Relaxed structures: I41/amd GdVO4(100) on P-3m1 Ge2As2Te5(0001)

2 cells of GdVO4(100) on 6 of Ge2As2Te5(0001), with [010] along [1-100]; the film is strained by −0.5% and −2.4% in the plane and +1.1% along its normal. The learned potential PET-MAD placed the film on the substrate, for up to three pairs of terminations. DFT then relaxed up to 6 Å on each side of the interface, with the rest of the substrate held and the rest of the film rigid, and the same atoms of each slab alone.

The interface (24 As, 24 Gd, 24 Ge, 96 O, 60 Te and 24 V atoms), relaxed in r2SCAN+rVV10:
252
Lattice="0 7.1205 0 -12.333 0 0 0 0 67.2" pbc="T T F"
Te -10.276 1.187 6.851
Te -6.165 1.187 6.851
Te -2.054 1.187 6.851
Te -8.221 4.747 6.851
Te -4.11 4.747 6.851
Te 0.001 4.747 6.851
As -8.221 0.002 8.416
As -4.11 0.002 8.416
As 0.001 0.002 8.416
As -10.277 3.562 8.416
As -6.166 3.562 8.416
As -2.055 3.562 8.416
Te -12.329 2.375 10.242
Te -8.218 2.375 10.242
Te -4.107 2.375 10.242
Te -10.273 5.935 10.242
Te -6.162 5.935 10.242
Te -2.051 5.935 10.242
Ge -10.277 1.187 11.94
Ge -6.167 1.187 11.94
Ge -2.056 1.187 11.94
Ge -8.222 4.747 11.94
Ge -4.111 4.747 11.94
Ge 0 4.747 11.94
Te -8.222 0 13.713
Te -4.111 0 13.713
Te 0 0 13.713
Te -10.277 3.56 13.713
Te -6.167 3.56 13.713
Te -2.056 3.56 13.713
Ge -8.222 2.373 15.487
Ge -4.111 2.373 15.487
Ge 0 2.373 15.487
Ge -10.277 5.934 15.487
Ge -6.167 5.934 15.487
Ge -2.056 5.934 15.487
Te -10.277 1.187 17.188
Te -6.167 1.187 17.188
Te -2.056 1.187 17.188
Te -8.222 4.747 17.188
Te -4.111 4.747 17.188
Te 0 4.747 17.188
As -8.222 0 19.054
As -4.111 0 19.054
As 0 0 19.054
As -10.277 3.56 19.054
As -6.167 3.56 19.054
As -2.056 3.56 19.054
Te -8.222 2.373 20.588
Te -4.111 2.373 20.588
Te 0 2.373 20.588
Te -10.277 5.934 20.588
Te -6.167 5.934 20.588
Te -2.056 5.934 20.588
Te -10.277 1.187 23.723
Te -6.167 1.187 23.723
Te -2.056 1.187 23.723
Te -8.222 4.747 23.723
Te -4.111 4.747 23.723
Te 0 4.747 23.723
As -8.222 0 25.257
As -4.111 0 25.257
As 0 0 25.257
As -10.277 3.56 25.257
As -6.167 3.56 25.257
As -2.056 3.56 25.257
Te -8.222 2.373 27.123
Te -4.111 2.373 27.123
Te 0 2.373 27.123
Te -10.277 5.934 27.123
Te -6.167 5.934 27.123
Te -2.056 5.934 27.123
Ge -10.277 1.187 28.825
Ge -6.167 1.187 28.825
Ge -2.056 1.187 28.825
Ge -8.222 4.747 28.825
Ge -4.111 4.747 28.825
Ge 0 4.747 28.825
Te -8.222 0 30.598
Te -4.111 0 30.598
Te 0 0 30.598
Te -10.277 3.56 30.598
Te -6.167 3.56 30.598
Te -2.056 3.56 30.598
Ge -8.222 2.373 32.372
Ge -4.111 2.373 32.372
Ge 0 2.373 32.372
Ge -10.277 5.934 32.372
Ge -6.167 5.934 32.372
Ge -2.056 5.934 32.372
Te -6.159 1.186 34.045
Te -0.002 4.747 34.049
Te -10.297 1.183 34.112
Te -2.036 1.18 34.13
Te -8.202 4.745 34.116
Te -4.129 4.738 34.12
As -0.014 0.082 35.925
As -2.057 3.534 35.939
As -6.152 3.642 35.924
As -10.265 3.541 35.971
As -8.231 7.092 35.963
As -4.105 7.105 35.953
Te -12.332 2.373 37.444
Te -6.173 5.928 37.446
Te -8.279 2.394 37.516
Te -4.052 2.381 37.492
Te -10.208 5.951 37.508
Te -2.106 5.95 37.504
O -0.272 0.424 39.868
O -6.443 0.715 39.855
O -5.702 3.994 39.867
O -11.867 4.267 39.853
O -10.369 1.858 40.881
O -1.772 2.837 40.866
O -7.941 5.421 40.876
O -4.206 6.4 40.871
V -11.49 0.559 41.093
V -5.324 0.579 41.08
V -6.819 4.124 41.092
V -0.652 4.135 41.08
Gd -8.379 0.557 41.161
Gd -2.21 0.579 41.161
O -4.21 1.88 41.196
O -7.929 2.818 41.208
Gd -9.93 4.114 41.158
Gd -3.766 4.143 41.161
O -1.765 5.438 41.196
O -10.379 6.375 41.208
O -6.36 0.444 42.445
O -11.949 4 42.444
O -0.199 0.695 42.453
O -5.778 4.259 42.453
O -2.674 0.53 43.401
O -8.837 0.594 43.403
O -3.302 4.092 43.401
O -9.47 4.156 43.401
V -9.908 0.57 44.729
Gd -6.824 0.565 44.715
V -3.743 0.557 44.729
Gd -0.658 0.561 44.717
O -4.822 1.869 44.717
O -7.319 2.817 44.716
Gd -11.484 4.125 44.713
V -8.399 4.13 44.727
Gd -5.317 4.122 44.716
V -2.232 4.117 44.728
O -1.152 5.429 44.719
O -10.989 6.377 44.72
O -10.983 1.88 44.755
O -1.157 2.806 44.754
O -7.325 5.441 44.758
O -4.817 6.367 44.757
O -8.845 0.565 46.048
O -2.678 0.565 46.048
O -9.463 4.122 46.047
O -3.296 4.122 46.047
O -6.385 0.567 47.02
O -0.218 0.567 47.02
O -11.922 4.12 47.018
O -5.755 4.12 47.018
V -11.476 0.565 48.342
Gd -8.39 0.562 48.342
V -5.309 0.565 48.342
Gd -2.223 0.562 48.342
O -10.385 1.875 48.344
O -4.219 1.875 48.344
O -7.919 2.812 48.344
O -1.752 2.812 48.344
Gd -9.917 4.123 48.343
V -6.83 4.122 48.341
Gd -3.751 4.123 48.343
V -0.664 4.122 48.341
O -7.92 5.434 48.339
O -1.754 5.434 48.339
O -10.39 6.371 48.339
O -4.224 6.371 48.339
O -6.38 0.562 49.667
O -0.213 0.562 49.667
O -11.928 4.125 49.668
O -5.762 4.125 49.668
O -8.839 0.559 50.638
O -2.672 0.559 50.638
O -9.468 4.127 50.639
O -3.302 4.127 50.639
V -9.913 0.562 51.961
Gd -6.834 0.563 51.963
V -3.747 0.562 51.961
Gd -0.667 0.563 51.963
O -11.003 1.873 51.959
O -4.837 1.873 51.959
O -7.307 2.811 51.959
O -1.141 2.811 51.959
Gd -11.473 4.122 51.962
V -8.393 4.125 51.961
Gd -5.306 4.122 51.962
V -2.226 4.125 51.961
O -7.302 5.435 51.964
O -1.135 5.435 51.964
O -11.002 6.372 51.964
O -4.835 6.372 51.964
O -8.845 0.565 53.288
O -2.678 0.565 53.288
O -9.463 4.122 53.286
O -3.296 4.122 53.286
O -6.385 0.567 54.259
O -0.218 0.567 54.259
O -11.922 4.12 54.257
O -5.755 4.12 54.257
O -7.914 2.809 55.548
O -1.748 2.809 55.548
O -7.917 5.436 55.544
O -1.751 5.436 55.544
O -10.391 6.369 55.542
O -4.225 6.369 55.542
V -11.467 0.563 55.56
Gd -8.394 0.563 55.573
V -5.301 0.563 55.56
Gd -2.227 0.563 55.573
O -10.39 1.877 55.55
O -4.223 1.877 55.55
Gd -9.911 4.124 55.572
V -6.838 4.123 55.56
Gd -3.745 4.124 55.572
V -0.672 4.123 55.56
O -6.386 0.558 56.877
O -0.219 0.558 56.877
O -11.921 4.126 56.877
O -5.755 4.126 56.877
O -8.871 0.555 57.818
O -2.704 0.555 57.818
O -9.433 4.125 57.818
O -3.267 4.125 57.818
Gd -6.863 0.559 59.065
Gd -0.697 0.559 59.065
Gd -11.442 4.121 59.063
Gd -5.276 4.121 59.063
V -9.9 0.56 59.209
V -3.733 0.56 59.209
V -8.404 4.121 59.209
V -2.237 4.121 59.209
O -11.031 1.863 59.26
O -4.865 1.863 59.26
O -7.274 2.817 59.26
O -1.108 2.817 59.26
O -7.272 5.423 59.268
O -1.106 5.423 59.268
O -11.03 6.378 59.264
O -4.863 6.378 59.264
O -8.745 0.563 60.399
O -2.578 0.563 60.399
O -9.56 4.119 60.398
O -3.393 4.119 60.398

The strained slab of I41/amd GdVO4(100) alone (24 Gd, 96 O and 24 V atoms), relaxed in r2SCAN+rVV10:
144
Lattice="0 7.1205 0 -12.333 0 0 0 0 33.6" pbc="T T F"
O -6.464 0.558 6.485
O -0.298 0.558 6.485
O -11.836 4.119 6.484
O -5.669 4.119 6.484
O -10.367 1.863 7.642
O -4.201 1.863 7.641
O -7.933 2.814 7.641
O -1.766 2.814 7.641
O -7.933 5.423 7.641
O -1.766 5.423 7.641
O -10.367 6.375 7.642
O -4.201 6.375 7.642
V -11.495 0.558 7.69
V -5.328 0.558 7.69
V -6.805 4.119 7.689
V -0.639 4.119 7.689
Gd -8.37 0.558 7.831
Gd -2.203 0.558 7.831
Gd -9.931 4.119 7.83
Gd -3.764 4.119 7.83
O -6.342 0.559 9.086
O -0.175 0.559 9.086
O -11.959 4.119 9.085
O -5.792 4.119 9.085
O -8.833 0.559 10.054
O -2.667 0.559 10.054
O -9.468 4.12 10.053
O -3.301 4.12 10.053
V -9.906 0.56 11.38
Gd -6.817 0.56 11.36
V -3.74 0.56 11.38
Gd -0.65 0.56 11.36
O -10.982 1.872 11.387
O -4.816 1.872 11.387
O -7.319 2.807 11.387
O -1.152 2.807 11.387
Gd -11.484 4.12 11.359
V -8.395 4.12 11.379
Gd -5.317 4.12 11.359
V -2.228 4.12 11.379
O -7.319 5.433 11.389
O -1.152 5.433 11.389
O -10.982 6.367 11.39
O -4.816 6.367 11.39
O -8.842 0.561 12.696
O -2.675 0.561 12.696
O -9.46 4.119 12.695
O -3.293 4.119 12.695
O -6.382 0.564 13.667
O -0.215 0.564 13.667
O -11.919 4.117 13.666
O -5.752 4.117 13.666
V -11.473 0.562 14.989
Gd -8.387 0.559 14.99
V -5.306 0.562 14.989
Gd -2.22 0.559 14.99
O -10.382 1.872 14.992
O -4.216 1.872 14.992
O -7.916 2.808 14.992
O -1.749 2.808 14.992
Gd -9.914 4.12 14.991
V -6.827 4.119 14.989
Gd -3.748 4.12 14.991
V -0.661 4.119 14.989
O -7.917 5.43 14.987
O -1.751 5.43 14.987
O -10.387 6.368 14.987
O -4.221 6.368 14.987
O -6.377 0.559 16.314
O -0.21 0.559 16.314
O -11.925 4.122 16.316
O -5.759 4.122 16.316
O -8.836 0.556 17.285
O -2.669 0.556 17.285
O -9.465 4.124 17.287
O -3.299 4.124 17.287
V -9.91 0.559 18.608
Gd -6.831 0.56 18.61
V -3.744 0.559 18.608
Gd -0.664 0.56 18.61
O -11 1.87 18.606
O -4.834 1.87 18.606
O -7.304 2.807 18.606
O -1.137 2.807 18.606
Gd -11.47 4.119 18.609
V -8.39 4.122 18.609
Gd -5.303 4.119 18.609
V -2.223 4.122 18.609
O -7.299 5.432 18.611
O -1.133 5.432 18.611
O -10.999 6.369 18.611
O -4.832 6.369 18.611
O -8.842 0.561 19.935
O -2.675 0.561 19.935
O -9.46 4.119 19.934
O -3.293 4.119 19.934
O -6.382 0.564 20.906
O -0.215 0.564 20.906
O -11.919 4.117 20.905
O -5.752 4.117 20.905
V -11.464 0.56 22.208
Gd -8.391 0.56 22.221
V -5.298 0.56 22.208
Gd -2.224 0.56 22.221
O -10.387 1.874 22.198
O -4.22 1.874 22.198
O -7.911 2.806 22.196
O -1.745 2.806 22.196
Gd -9.908 4.12 22.22
V -6.835 4.12 22.207
Gd -3.742 4.12 22.22
V -0.669 4.12 22.207
O -7.914 5.432 22.191
O -1.748 5.432 22.191
O -10.388 6.366 22.189
O -4.222 6.366 22.189
O -6.383 0.555 23.525
O -0.216 0.555 23.525
O -11.918 4.123 23.525
O -5.752 4.123 23.525
O -8.868 0.552 24.465
O -2.701 0.552 24.465
O -9.43 4.122 24.466
O -3.264 4.122 24.466
Gd -6.86 0.555 25.713
Gd -0.694 0.555 25.713
Gd -11.439 4.117 25.711
Gd -5.273 4.117 25.711
V -9.897 0.557 25.857
V -3.73 0.557 25.857
O -11.028 1.86 25.908
O -4.862 1.86 25.908
O -7.272 2.813 25.907
O -1.105 2.813 25.907
V -8.401 4.118 25.857
V -2.235 4.118 25.857
O -7.27 5.42 25.916
O -1.103 5.42 25.916
O -11.027 6.375 25.912
O -4.86 6.375 25.912
O -8.742 0.56 27.047
O -2.575 0.56 27.047
O -9.557 4.116 27.046
O -3.39 4.116 27.046
